Relaxed structures: amorphous SiO2/HfO2 with an oxide layer of 75% Cs and 25% Dy

Each slab has the added oxide between SiO2 below and HfO2 above. Learned potentials melted, quenched and relaxed it. DFT then relaxed only its middle, for up to 12 steps.

A slab (Cs6Dy2Hf24O102Si24), relaxed in r2SCAN:
158
Lattice="10.5 0 0 0 10.5 0 0 0 30" pbc="T T F"
O 3.771 7.743 5.181
O 9.585 5.311 5.285
O 9.465 2.635 5.408
O 9.933 0.17 5.459
O 1.26 6.575 5.458
O 5.697 9.625 5.462
O 1.648 9.165 5.559
O 7.476 1.032 5.822
O 9.752 8.157 5.838
Si 2.315 7.725 5.878
Si 10.224 6.617 6.023
O 6.062 6.858 5.952
Si 5.131 8.196 5.968
Si 9.016 1.282 6.176
O 4.958 1.707 6.159
Si 9.757 3.975 6.213
Si 0.182 9.459 6.175
Si 6.038 0.501 6.285
O 5.662 4.224 6.527
O 0.708 3.971 6.93
Si 4.71 3.021 7.097
O 3.136 3.356 7.125
Si 5.891 5.716 7.127
O 8.655 4.036 7.402
O 2.402 7.455 7.488
O 4.741 8.423 7.539
O 9.818 6.382 7.594
O 6.136 0.165 7.845
O 9.345 1.273 7.796
O 0.458 9.829 7.751
Si 1.774 3.389 7.995
O 4.539 5.926 8.018
O 7.151 5.95 8.116
Si 8.667 5.42 8.235
Si 3.788 7.325 8.295
O 1.317 1.88 8.426
Si 0.189 0.711 8.585
O 5.104 2.772 8.641
O 1.837 4.341 9.311
Si 5.943 10.337 9.416
O 8.823 5.065 9.776
O 3.607 7.586 9.848
O 4.404 10.062 9.811
O 6.944 9.113 9.888
Si 5.656 2.66 10.147
O 10.47 0.442 10.158
O 6.407 1.204 10.24
O 6.716 3.838 10.594
O 9.123 7.518 10.658
Si 3.574 8.959 10.755
O 1.961 9.34 10.773
Si 1.663 4.62 10.908
Si 7.586 5.166 10.857
O 6.758 6.586 10.864
Si 7.57 8.029 10.907
O 4.465 2.716 11.216
O 0.683 5.89 11.209
Si 0.86 10.319 11.396
O 0.964 3.342 11.616
O 3.092 4.896 11.629
Si 9.777 6.434 11.741
O 8.614 5.283 12.143
O 4.229 8.833 12.156
O 1.633 0.939 12.256
Si 4.033 3.782 12.425
O 7.727 8.692 12.401
O 10.217 9.73 12.396
Cs 8.571 1.991 12.503
Si 1.438 2.431 12.92
O 9.915 7.275 13.132
Si 9.19 8.753 13.209
O 2.948 2.924 13.331
O 5.25 4.267 13.276
Cs 5.093 0.594 13.519
Cs 5.183 7.098 14.023
O 0.406 2.476 14.096
O 8.896 9.267 14.669
O 4.003 9.52 15.552
Cs 1.26 10.234 15.604
Cs 0.863 4.976 15.708
Cs 6.81 3.901 15.995
O 6.602 8.245 16.6
Hf 8.536 8.89 16.697
O 9.724 7.352 16.819
O 6.296 0.771 16.907
Hf 5.137 9.602 17.013
O 9.223 0.147 17.381
O 1.233 0.419 18.541
O 8.182 5.474 18.481
O 4.468 8.242 18.541
O 4.351 0.305 18.551
O 8.04 2.585 18.597
O 1.075 2.85 18.621
O 4.531 2.838 18.637
O 1.135 5.522 18.584
O 4.448 5.6 18.556
O 1.19 7.963 18.659
O 8.197 8.235 18.679
Hf 9.927 1.479 18.772
Hf 6.185 1.613 18.777
Dy 6.357 6.788 18.817
Hf 9.914 6.772 18.854
Hf 2.796 1.551 19.137
Hf 2.802 6.732 19.102
O 6.457 10.49 19.917
Hf 8.106 4.121 20.116
O 9.565 0.131 20.168
Hf 1.024 4.169 20.191
Hf 4.596 4.222 20.191
Dy 1.061 9.448 20.188
Hf 8.09 9.305 20.347
Hf 4.543 9.427 20.252
O 6.359 5.223 20.352
O 9.819 5.29 20.377
O 2.805 5.317 20.525
O 2.944 0.162 20.582
O 6.285 2.72 20.616
O 9.838 2.758 20.591
O 2.802 2.824 20.682
O 2.984 8.017 20.679
O 9.762 7.974 20.656
O 6.29 8.069 20.678
O 1.074 3.909 22.347
O 4.579 3.908 22.34
O 8.078 3.909 22.343
O 1.079 9.16 22.357
O 4.581 9.161 22.357
O 8.082 9.163 22.358
O 1.078 1.382 22.544
O 4.578 1.381 22.543
O 1.08 6.634 22.544
O 4.58 6.634 22.54
O 8.079 6.636 22.545
O 8.078 1.381 22.551
Hf 2.828 2.498 22.827
Hf 6.328 2.497 22.828
Hf 9.828 2.499 22.832
Hf 2.83 7.751 22.838
Hf 6.329 7.752 22.837
Hf 9.83 7.752 22.839
Hf 1.078 5.162 23.931
Hf 4.578 5.161 23.925
Hf 8.077 5.161 23.929
Hf 1.078 10.416 23.939
Hf 4.578 10.415 23.94
Hf 8.079 10.414 23.943
O 2.829 3.869 24.296
O 6.327 3.867 24.298
O 9.825 3.869 24.304
O 2.828 9.122 24.311
O 6.33 9.119 24.313
O 9.831 9.121 24.314
O 2.828 1.065 24.361
O 6.325 1.062 24.364
O 9.829 1.064 24.365
O 2.83 6.31 24.358
O 6.326 6.308 24.358
O 9.828 6.309 24.359

A slab (Cs6Dy2Hf24O102Si24), relaxed in r2SCAN:
158
Lattice="10.5 0 0 0 10.5 0 0 0 30" pbc="T T F"
O 0.125 0.099 5.227
O 0.422 7.996 5.285
O 2.744 9.601 5.434
O 8.546 9.056 5.531
O 8.246 1.367 5.652
Si 1.164 9.407 5.693
O 7.656 3.997 5.836
O 8.871 6.288 5.794
Si 9.131 0.048 5.934
Si 9.46 7.758 6.014
O 4.395 0.877 6.384
O 6.388 6.367 6.371
O 4.925 8.612 6.449
Si 7.792 2.586 6.641
Si 7.702 5.45 6.57
Si 3.871 9.848 6.619
O 3.899 6.18 7.091
Si 5.206 7.167 7.132
O 3.931 3.467 7.195
O 6.352 2.299 7.295
O 1.158 9.436 7.304
Si 4.771 2.083 7.427
O 9.299 10.493 7.563
O 9.624 7.905 7.65
O 8.867 2.793 7.852
Si 3.706 4.853 8.027
Si 10.282 9.322 8.111
O 7.91 5.144 8.176
O 3.472 9.816 8.207
O 1.048 2.371 8.663
O 2.251 5.004 8.726
O 5.641 7.363 8.697
O 4.45 1.598 8.94
Si 8.786 3.986 8.963
O 10.273 4.652 9.145
Si 1.189 3.905 9.242
O 4.787 5.003 9.265
Si 3.76 0.226 9.482
O 10.358 9.381 9.696
Si 5.343 6.402 9.963
O 2.32 0.575 10.095
Si 1.288 1.762 10.212
O 8.379 3.575 10.473
O 4.632 9.941 10.554
O 1.637 3.305 10.734
O 6.728 6.256 10.773
O 8.204 0.051 11.006
O 0.029 1.146 11.005
Si 9.783 10.195 10.966
O 4.235 6.897 11.061
Cs 0.75 6.457 11.683
Si 8.517 3.552 12.144
Cs 4.593 3.397 12.22
O 10.095 9.204 12.201
Si 4.53 10.313 12.166
Si 7.55 0.563 12.432
Si 7.113 6.292 12.367
O 5.977 0.475 12.478
O 3.442 0.857 12.516
O 7.916 2.129 12.631
O 8.207 7.448 12.632
O 7.564 4.771 12.658
Si 4.341 7.26 12.686
O 9.977 3.778 12.766
O 4.428 8.856 12.909
O 5.754 6.607 13.195
Si 9.019 8.687 13.385
O 3.068 6.682 13.451
O 8.095 10.036 13.566
Cs 1.429 0.097 14.148
O 1.222 5.022 14.244
Si 10.437 3.998 14.417
O 3.768 4.395 14.58
Si 2.719 5.561 14.725
O 9.787 8.261 14.659
O 9.227 4.772 15.12
O 0.243 2.611 15.159
O 2.776 6.38 16.112
Cs 5.708 4.989 16.515
Cs 5.465 9.31 16.47
O 0.966 10.152 16.802
Dy 9.943 8.388 16.904
Cs 2.774 2.9 16.983
Dy 9.999 1.499 17.106
O 0.295 6.288 17.123
O 8.156 3.058 17.235
Hf 9.263 4.962 17.16
O 8.517 10.167 17.191
O 8.029 6.646 17.293
Hf 2.087 6.571 18.145
O 0.027 3.892 18.321
O 3.824 0.678 18.477
O 1.032 8.314 18.544
O 3.536 8.136 18.567
Hf 2.054 10.102 18.582
O 1.088 1.337 18.686
O 3.295 5.065 18.674
O 9.083 8.31 18.991
O 9.07 1.338 19.069
O 8.333 4.872 19.139
Hf 7.641 2.893 19.178
Hf 7.963 10.083 19.163
O 5.711 3.428 19.311
Hf 7.667 6.802 19.307
O 6.469 8.658 19.348
O 6.58 1.023 19.621
O 5.831 6.248 19.856
O 0.905 6.283 19.98
Hf 4.673 1.281 20.184
Hf 4.667 8.083 20.244
Hf 10.314 4.56 20.304
Hf 4.431 4.74 20.257
Hf 0.009 8.148 20.422
O 1.098 9.972 20.439
Hf 0.063 1.34 20.481
O 0.945 3.065 20.784
O 3.954 9.953 20.805
O 3.698 2.913 20.852
O 8.839 3.015 20.867
O 3.563 6.541 20.916
O 8.961 6.622 20.884
O 9.017 9.97 20.882
O 4.886 1.232 22.499
O 10.139 1.233 22.511
O 4.887 4.739 22.504
O 10.138 4.736 22.512
O 4.886 8.232 22.501
O 10.139 8.23 22.511
O 2.36 1.232 22.697
O 7.611 1.233 22.701
O 2.357 4.736 22.692
O 7.612 4.734 22.701
O 2.356 8.229 22.697
O 7.611 8.233 22.704
Hf 3.476 2.985 22.979
Hf 8.729 2.983 22.992
Hf 3.477 6.483 22.984
Hf 8.729 6.485 22.995
Hf 3.474 9.981 22.981
Hf 8.727 9.983 22.993
Hf 0.894 1.231 24.092
Hf 6.137 1.232 24.086
Hf 0.895 4.732 24.093
Hf 6.141 4.733 24.089
Hf 0.892 8.23 24.095
Hf 6.136 8.233 24.09
O 2.041 2.985 24.508
O 4.844 2.984 24.453
O 7.285 2.983 24.513
O 10.098 2.983 24.466
O 2.041 6.478 24.515
O 4.843 6.492 24.462
O 7.284 6.481 24.517
O 10.096 6.489 24.472
O 2.042 9.98 24.514
O 4.843 9.984 24.454
O 7.285 9.983 24.517
O 10.1 9.985 24.465

A slab (Cs6Dy2Hf24O102Si24), relaxed in r2SCAN:
158
Lattice="10.5 0 0 0 10.5 0 0 0 30" pbc="T T F"
O 7.008 1.477 5.18
O 7.602 4.289 5.213
O 7.91 9.407 5.266
O 3.692 1.853 5.38
O 8.846 6.849 5.439
O 3.615 4.779 5.481
O 2.352 7.379 5.556
O 5.194 10.15 5.584
O 0.074 8.82 5.789
Si 6.789 10.482 5.824
O 2.514 9.981 5.882
Si 7.038 2.917 5.95
Si 9.007 8.393 5.991
Si 3.836 0.393 6.134
Si 3.943 3.288 6.135
Si 7.943 5.652 6.085
Si 2.973 6.073 6.303
Si 1.629 8.667 6.277
O 6.534 6.389 6.398
O 5.534 3.272 6.491
O 8.116 2.613 7.116
O 1.665 5.462 7.054
O 4.109 6.675 7.309
O 2.869 3.189 7.364
O 8.678 5.124 7.449
O 6.96 10.434 7.445
O 8.649 8.45 7.59
O 3.984 0.674 7.74
O 0.127 3.354 7.668
Si 5.672 6.67 7.729
Si 1.584 4.051 7.832
O 1.655 8.47 7.903
Si 9.042 3.619 7.964
O 6.181 8.06 8.425
Si 7.398 9.168 8.366
O 5.913 5.393 8.697
Si 3.673 0.742 9.307
O 1.562 4.498 9.399
Si 1.751 8.973 9.44
O 2.265 0.008 9.459
O 8.67 3.294 9.484
O 7.843 9.589 9.829
O 3.61 2.196 10.066
O 4.857 10.436 10.106
O 0.363 8.989 10.248
Si 5.883 5.081 10.272
O 2.805 8.104 10.382
O 5.793 3.486 10.649
Si 0.666 4.57 10.747
O 4.402 5.671 10.662
O 9.837 5.503 10.88
Si 9.073 2.722 10.952
O 8.543 1.224 11.149
O 0.177 3.044 11.089
O 7.12 5.751 11.057
Si 4.509 2.744 11.315
Si 8.103 10.176 11.304
Si 5.099 10.402 11.705
O 1.761 5.172 11.785
Si 0.354 9.537 11.829
Si 8.512 5.334 11.905
Si 3.356 5.37 11.85
O 8.357 3.678 12.037
Si 2.91 8.197 12.017
O 9.21 9.35 12.148
O 6.642 10.039 12.069
O 0.854 0.464 12.155
O 4.866 1.444 12.245
O 3.846 3.859 12.349
O 4.075 9.326 12.398
O 1.422 8.457 12.594
O 3.473 6.782 12.701
O 8.589 6.005 13.307
Cs 1 2.366 14.025
Cs 6.486 7.616 14.018
Cs 6.731 3.278 14.578
O 8.915 1.878 15.252
Cs 9.662 9.528 15.575
Cs 2.425 5.769 15.703
Cs 3.689 0.519 16.421
O 7.23 7.352 16.726
O 0.618 0.974 16.92
O 0.335 4.049 16.862
O 0.44 7.316 16.91
Hf 9.484 2.49 16.974
Dy 9.101 5.99 17.048
O 8.03 4.081 17.054
O 8.025 1.681 18.41
O 2.508 2.386 18.515
O 2.379 5.819 18.537
O 5.115 5.864 18.461
Hf 6.332 7.558 18.476
O 2.408 9.282 18.452
O 5.171 9.409 18.491
O 5.316 2.099 18.663
Dy 6.492 4.058 18.732
O 10.397 9.379 18.724
Hf 1.184 0.568 18.805
O 10.358 5.713 18.837
Hf 1.119 7.606 18.766
O 10.467 2.377 18.915
Hf 1.261 4.059 18.912
O 7.763 6.224 19.059
O 7.607 9.063 19.142
Hf 6.53 0.421 19.203
Hf 3.846 2.336 20.138
Hf 3.832 5.834 20.12
Hf 3.778 9.259 20.118
O 2.742 0.555 20.27
Hf 9.05 2.204 20.303
O 7.973 3.892 20.285
Hf 9.196 9.405 20.292
O 2.701 4.079 20.384
Hf 9.135 5.589 20.361
O 2.632 7.567 20.353
O 5.185 4.078 20.619
O 10.168 7.549 20.623
O 5.229 7.567 20.557
O 5.216 0.485 20.714
O 10.478 0.54 20.669
O 7.898 0.56 20.698
O 0.002 4.044 20.735
O 4.044 2.301 22.358
O 9.294 2.284 22.357
O 4.045 5.795 22.351
O 9.294 5.785 22.352
O 4.044 9.303 22.354
O 9.294 9.288 22.355
O 6.573 5.792 22.547
O 6.573 9.295 22.549
O 1.324 2.295 22.553
O 6.574 2.292 22.55
O 1.323 5.792 22.553
O 1.321 9.297 22.554
Hf 0.207 0.544 22.841
Hf 5.457 0.544 22.84
Hf 0.209 4.042 22.838
Hf 5.458 4.043 22.836
Hf 0.211 7.541 22.838
Hf 5.462 7.544 22.832
Hf 2.794 2.297 23.944
Hf 8.043 2.287 23.941
Hf 2.799 5.795 23.939
Hf 8.046 5.787 23.937
Hf 2.796 9.298 23.941
Hf 8.045 9.288 23.94
O 4.09 0.549 24.314
O 9.338 0.533 24.316
O 9.338 4.036 24.31
O 4.092 4.05 24.313
O 4.095 7.547 24.305
O 9.343 7.532 24.31
O 1.647 0.549 24.37
O 6.896 0.54 24.368
O 1.649 4.047 24.369
O 6.897 4.04 24.364
O 1.654 7.546 24.364
O 6.901 7.541 24.361

A slab (Cs6Dy2Hf24O102Si24), relaxed in r2SCAN:
158
Lattice="10.5 0 0 0 10.5 0 0 0 30" pbc="T T F"
O 0.666 5.363 5.114
O 9.705 2.914 5.195
O 2.442 7.147 5.483
O 10.183 0.298 5.622
O 4.953 0.424 5.554
O 7.594 1.298 5.633
O 0.193 8.203 5.72
O 2.316 9.972 5.72
Si 10.303 4.247 5.929
Si 0.956 6.766 5.937
Si 9.18 1.547 5.972
O 4.221 5.457 5.962
O 5.508 2.968 6.089
Si 6.073 1.426 6.236
O 6.653 5.391 6.227
O 4.506 8.368 6.182
Si 0.749 9.684 6.186
Si 3.874 9.891 6.257
O 9.153 5.271 6.388
Si 3.725 6.947 6.419
Si 5.353 4.503 6.606
Si 7.882 5.614 7.232
O 0.578 3.699 7.25
O 0.909 6.389 7.536
O 9.308 1.839 7.571
O 6.154 0.969 7.802
O 0.769 9.697 7.819
O 3.804 10.355 7.821
O 7.91 7.113 7.883
O 3.369 6.848 8.015
O 5.13 4.514 8.227
Si 10.492 2.656 8.346
O 7.689 4.542 8.454
O 1.204 1.643 8.724
Si 2.011 6.292 8.722
Si 4.909 0.551 8.771
Si 0.898 0.072 9.188
Si 6.326 4.569 9.321
O 2.131 4.816 9.387
O 4.238 1.855 9.512
Si 7.798 7.012 9.631
O 9.815 3.285 9.651
O 1.776 7.39 9.884
O 5.523 10.146 9.857
O 9.986 0.103 10.001
O 6.552 5.99 10.053
O 2.122 9.958 10.107
O 7.107 8.287 10.347
O 9.198 6.567 10.402
O 6.072 3.494 10.479
O 4.241 8.11 10.632
Si 2.606 8.503 10.745
Si 4.718 2.651 10.836
Si 5.661 8.905 10.811
Si 2.094 4.351 10.945
Si 10.076 3.094 11.234
O 7.569 0.57 11.292
O 1.216 3.062 11.349
O 3.62 3.825 11.322
Si 9.184 0.267 11.463
O 1.221 5.566 11.673
Si 10.014 5.914 11.731
O 9.406 4.402 11.902
O 5.127 1.619 11.999
O 9.644 1.783 11.994
O 2.274 8.474 12.297
O 5.783 9.501 12.315
Si 6.388 0.581 12.447
O 9.639 9.7 12.498
Cs 5.463 6.054 12.994
O 9.9 6.698 13.092
Cs 1.613 0.55 13.464
O 6.825 0.886 13.906
Dy 1.375 7.353 13.877
Cs 8.069 8.854 14.6
O 3.202 6.237 14.692
O 0.53 8.646 15.239
O 3.737 8.483 15.948
Cs 7.254 2.382 16.09
Si 3.567 6.857 16.163
Cs 2.757 3.503 16.617
O 4.955 6.316 16.892
O 2.263 6.453 17.061
Dy 0.404 9.502 17.163
O 9.217 0.37 17.278
O 2.166 0.317 17.355
O 5.249 0.647 17.444
Cs 9.065 6.084 17.396
Hf 3.849 9.792 17.452
O 0.474 7.853 18.687
O 3.718 7.976 18.735
O 0.616 4.968 18.907
O 6.842 5.135 18.87
Hf 5.234 6.283 18.973
O 3.646 2.341 19.114
O 3.638 5.149 19.107
Hf 1.914 6.462 19.092
Hf 8.977 0.883 19.155
O 7.175 10.211 19.16
O 7.485 2.322 19.325
O 0.317 10.308 19.302
O 0.011 2.284 19.416
O 3.756 10.4 19.415
Hf 5.564 1.115 19.481
Hf 1.939 1.155 19.629
O 5.656 7.807 20.339
Hf 7.078 3.989 20.524
O 8.917 7.85 20.487
Hf 3.696 3.751 20.644
Hf 0.346 3.924 20.585
Hf 0.193 8.803 20.61
Hf 3.766 8.875 20.687
Hf 7.312 8.966 20.713
O 5.478 2.651 20.824
O 2.024 7.776 20.755
O 1.973 2.609 20.995
O 8.961 4.627 21.018
O 1.99 5.138 21.096
O 5.404 5.168 21.053
O 5.508 10.319 21.144
O 8.968 10.396 21.085
O 2.033 10.311 21.152
O 0.226 3.908 22.77
O 3.729 3.905 22.765
O 7.228 3.909 22.765
O 0.235 9.158 22.752
O 3.729 9.157 22.763
O 7.228 9.159 22.756
O 0.233 1.188 22.949
O 3.734 1.184 22.962
O 7.231 1.186 22.956
O 0.234 6.433 22.954
O 3.732 6.433 22.955
O 7.232 6.436 22.953
Hf 1.981 0.07 23.241
Hf 5.482 0.071 23.246
Hf 8.982 0.074 23.235
Hf 1.983 5.317 23.249
Hf 5.482 5.319 23.244
Hf 8.981 5.321 23.25
Hf 0.231 2.653 24.35
Hf 7.232 2.658 24.349
Hf 0.235 7.91 24.338
Hf 3.733 7.904 24.346
Hf 7.233 7.909 24.341
Hf 3.733 2.656 24.351
O 1.981 3.95 24.725
O 5.48 3.95 24.72
O 8.975 3.953 24.727
O 1.976 9.202 24.716
O 5.485 9.199 24.718
O 8.983 9.204 24.706
O 1.978 1.507 24.769
O 5.485 1.508 24.777
O 8.984 1.51 24.766
O 1.984 6.759 24.77
O 5.483 6.758 24.769
O 8.984 6.764 24.768

A slab (Cs6Dy2Hf24O102Si24), relaxed in r2SCAN:
158
Lattice="10.5 0 0 0 10.5 0 0 0 30" pbc="T T F"
O 6.724 8.22 5.04
O 9.567 7.525 5.062
O 1.742 6.793 5.517
O 4.538 7.1 5.561
Si 8.147 7.855 5.83
Si 0.199 6.823 6.04
Si 5.357 8.448 5.979
O 7.968 3.675 6.21
O 10.166 5.298 6.289
Si 3.17 6.574 6.29
O 4.016 9.436 6.321
O 6.979 1.038 6.502
O 5.403 3.307 6.49
O 3.407 5.007 6.541
O 8.493 9.266 6.612
O 7.877 6.436 6.674
Si 6.842 2.643 6.838
Si 8.683 5.002 6.896
O 6.141 8.973 7.336
Si 7.304 10.127 7.323
O 0.11 7.643 7.442
Si 4.506 4.257 7.457
O 3.148 7.397 7.694
Si 3.329 9.028 7.769
O 1.824 9.548 8.019
O 6.963 2.756 8.448
O 5.345 5.358 8.37
O 3.683 3.305 8.468
O 8.854 4.557 8.469
Si 0.592 8.653 8.605
O 7.638 0.006 8.85
O 9.391 1.949 9.095
O 4.172 9.455 9.085
O 10.077 9.801 9.089
Si 8.352 3.176 9.179
Si 9.045 0.408 9.604
Si 3.281 3.858 9.949
Si 5.528 5.777 9.914
O 0.774 7.711 9.899
O 1.981 4.848 9.955
O 4.923 7.223 10.173
O 7.079 5.826 10.369
Si 4.612 8.761 10.521
O 4.575 4.646 10.64
O 8 3.5 10.727
O 9.846 5.25 10.673
O 3.001 2.568 10.84
Si 8.3 5.046 11.143
O 8.951 0.41 11.198
Si 0.882 5.055 11.154
O 5.949 9.464 11.165
Si 0.393 7.735 11.484
O 3.548 8.747 11.754
O 9.31 7.673 11.896
O 1.166 6.399 12.034
O 0.971 9.089 12.042
O 1.273 1.2 12.073
Cs 5.734 2.038 12.058
O 1.009 3.765 12.096
Si 2.125 2.558 12.244
O 8.166 5.465 12.698
Si 6.4 9.246 12.738
Si 8.825 0.721 12.832
O 6.904 7.723 12.971
Si 1.068 10.385 12.972
Si 8.412 7.059 13.143
O 8.525 2.204 13.223
O 7.524 10.268 13.211
Si 3.539 8.976 13.427
O 3.041 2.769 13.49
O 5.075 9.586 13.63
O 10.112 0.064 13.656
Cs 4.579 5.246 13.8
O 2.45 10.154 13.802
O 3.32 7.741 14.387
O 9.011 7.14 14.594
Cs 10.35 4.179 14.837
Cs 6.125 7.634 16.061
Cs 7.923 1.757 16.185
Cs 3.648 2.013 16.164
O 4.171 5.467 16.644
Dy 2.597 7.17 16.653
Dy 9.708 7.915 16.663
O 0.822 5.985 16.8
O 1.04 9.012 16.821
O 8.112 9.478 16.776
O 2.542 3.6 18.276
O 6.289 3.621 18.29
O 9.619 3.779 18.327
O 3.237 8.609 18.264
O 6.078 0.854 18.444
O 9.816 0.921 18.377
O 9.207 6.411 18.353
O 2.739 0.736 18.514
O 6.237 6.122 18.523
Hf 0.948 4.864 18.64
Hf 4.471 4.901 18.56
O 6.091 8.85 18.555
Hf 0.923 10.063 18.619
O 2.678 6.111 18.65
O 9.683 8.933 18.676
Hf 7.869 9.952 18.732
Hf 7.893 4.827 18.905
Hf 4.487 10.039 19.025
Hf 2.621 2.244 19.955
Hf 6.176 2.24 19.953
Hf 9.709 2.203 19.953
O 4.405 3.326 19.989
Hf 6.174 7.448 20.07
Hf 2.801 7.507 20.073
Hf 9.663 7.469 20.064
O 1.111 8.607 20.058
O 0.898 3.361 20.161
O 7.934 3.347 20.267
O 7.889 8.569 20.281
O 0.918 0.835 20.435
O 7.942 0.838 20.37
O 0.764 6.05 20.359
O 4.476 6.074 20.417
O 4.441 0.882 20.524
O 7.929 6.051 20.531
O 4.456 8.669 20.51
O 2.67 1.97 22.14
O 6.181 1.972 22.137
O 9.675 1.977 22.137
O 2.678 7.22 22.132
O 6.173 7.222 22.135
O 9.674 7.225 22.132
O 2.675 4.691 22.328
O 6.174 4.693 22.325
O 9.674 4.698 22.332
O 2.673 9.943 22.329
O 6.174 9.944 22.334
O 9.673 9.948 22.328
Hf 0.923 0.563 22.621
Hf 4.423 0.557 22.62
Hf 7.924 0.563 22.622
Hf 0.926 5.809 22.615
Hf 4.425 5.809 22.615
Hf 7.923 5.811 22.615
Hf 2.674 3.224 23.723
Hf 6.175 3.225 23.719
Hf 9.674 3.225 23.724
Hf 2.673 8.47 23.718
Hf 6.173 8.472 23.721
Hf 9.673 8.475 23.717
O 0.921 1.929 24.098
O 4.426 1.928 24.09
O 7.928 1.93 24.097
O 0.925 4.372 24.146
O 4.425 4.37 24.145
O 7.922 4.373 24.144
O 0.926 7.179 24.086
O 4.424 7.176 24.09
O 7.923 7.179 24.089
O 0.922 9.62 24.145
O 4.42 9.619 24.148
O 7.924 9.621 24.147

A slab (Cs6Dy2Hf24O102Si24), relaxed in r2SCAN:
158
Lattice="10.5 0 0 0 10.5 0 0 0 30" pbc="T T F"
O 8.241 4.316 5.105
O 5.349 4.508 5.238
O 0.232 5.026 5.224
O 10.277 2.437 5.627
O 2.716 5.594 5.638
O 0.695 7.567 5.695
Si 9.689 3.949 5.811
Si 6.854 4.629 5.92
O 0.072 10.287 5.873
Si 1.188 6.043 6.042
O 8.18 1.117 6.067
O 2.595 9.152 6.054
Si 3.985 4.705 6.163
O 5.634 1.477 6.287
Si 9.772 1.103 6.425
O 3.477 3.138 6.402
O 6.851 6.189 6.43
Si 0.996 9.025 6.362
O 5.046 8.304 6.866
Si 7.044 1.832 6.982
Si 4.295 1.884 7.099
O 6.988 3.467 7.071
Si 3.743 9.258 7.203
O 3.729 0.395 7.416
O 9.613 4.097 7.438
O 4.532 5.652 7.414
Si 5.669 6.847 7.369
O 0.929 5.877 7.653
O 0.747 9.041 7.972
O 9.845 1.242 8.076
O 7.288 1.22 8.478
O 4.702 2.615 8.484
Si 10.188 5.199 8.476
O 3.22 8.6 8.596
O 8.946 6.193 8.761
O 6.398 7.083 8.794
Si 8.731 1.26 9.264
Si 1.741 8.753 9.291
O 0.222 4.392 9.732
O 3.203 4.759 9.663
Si 7.624 6.466 9.685
Si 3.913 3.257 9.762
O 2.933 2.021 10.03
O 1.64 7.215 10.022
O 8.926 0.009 10.247
O 8.617 2.576 10.215
O 1.73 10.109 10.202
O 7.015 5.104 10.341
Cs 5.261 10.432 10.598
Si 2.494 5.899 10.654
O 5.047 3.386 10.909
O 8.04 7.448 10.88
Si 2.063 1.039 11.063
O 0.811 2.156 11.184
Si 0.54 3.759 11.183
Si 6.214 4.335 11.508
O 3.527 6.638 11.633
O 1.651 4.872 11.663
Si 8.599 2.758 11.841
Si 9.051 10.335 11.903
O 5.723 7.882 12.029
O 9.742 3.884 12.16
Si 7.355 7.998 12.291
O 7.603 9.617 12.255
O 2.871 0.792 12.377
O 7.19 3.362 12.353
O 8.806 1.344 12.549
O 10.297 9.598 12.455
O 5.538 5.302 12.603
Si 4.771 6.743 12.673
Cs 0.144 6.927 13.298
O 7.809 7.314 13.616
O 4.37 7.094 14.173
Cs 3.795 2.954 14.377
Cs 1.712 9.565 15.256
Cs 7.4 5.17 15.534
O 2.182 6.587 15.479
Cs 8.018 9.602 15.46
Si 3.789 6.604 15.688
O 4.46 5.205 16.131
O 1.983 4.063 16.463
O 10.041 7.332 16.502
O 10.123 1.095 16.77
Hf 0.792 5.811 16.838
O 4.202 7.754 16.773
O 2.83 1.193 16.884
O 9.879 4.314 16.87
Hf 1.146 2.389 17.078
Dy 3.737 4.398 18.093
O 2.382 6.234 18.37
O 7.865 5.997 18.537
O 0.232 9.649 18.488
O 8.036 9.747 18.503
O 7.957 2.514 18.569
Dy 9.392 7.864 18.592
Hf 9.464 0.768 18.69
O 2.39 2.672 18.731
O 10.453 2.652 18.723
O 10.48 5.922 18.712
Hf 3.733 1.071 18.836
Hf 9.145 4.314 18.841
Hf 3.887 7.686 18.791
O 3.073 9.581 18.797
O 5.046 2.791 18.866
O 4.92 5.832 19.25
O 5.652 8.153 19.612
O 5.53 0.536 19.742
Hf 6.657 2.41 20.036
Hf 6.671 6.25 20.092
Hf 1.417 9.571 20.135
Hf 6.888 9.628 20.159
Hf 1.318 6.074 20.254
O 0.222 0.806 20.359
Hf 1.192 2.717 20.353
O 0.291 7.87 20.354
O 7.547 4.313 20.507
O 10.432 4.352 20.54
O 2.753 0.935 20.616
O 7.981 0.878 20.643
O 2.798 7.721 20.616
O 7.961 7.839 20.634
O 2.579 4.394 20.654
O 1.533 2.603 22.309
O 6.783 2.596 22.309
O 1.532 6.098 22.309
O 6.782 6.1 22.309
O 1.531 9.596 22.308
O 6.781 9.599 22.31
O 4.061 2.598 22.507
O 9.312 2.597 22.505
O 4.061 6.099 22.504
O 9.31 6.093 22.506
O 4.062 9.599 22.506
O 9.308 9.596 22.506
Hf 2.949 0.847 22.79
Hf 8.197 0.848 22.791
Hf 2.947 4.348 22.792
Hf 8.197 4.345 22.792
Hf 2.947 7.849 22.791
Hf 8.196 7.845 22.791
Hf 0.285 2.597 23.895
Hf 5.535 2.597 23.896
Hf 0.284 6.095 23.895
Hf 5.533 6.098 23.894
Hf 0.283 9.595 23.892
Hf 5.535 9.598 23.896
O 1.581 0.849 24.261
O 4.389 0.847 24.321
O 9.64 0.847 24.318
O 6.832 0.851 24.267
O 4.388 4.349 24.319
O 6.829 4.348 24.264
O 9.638 4.346 24.322
O 1.581 4.351 24.267
O 1.582 7.847 24.266
O 6.832 7.848 24.267
O 9.64 7.845 24.316
O 4.39 7.85 24.318
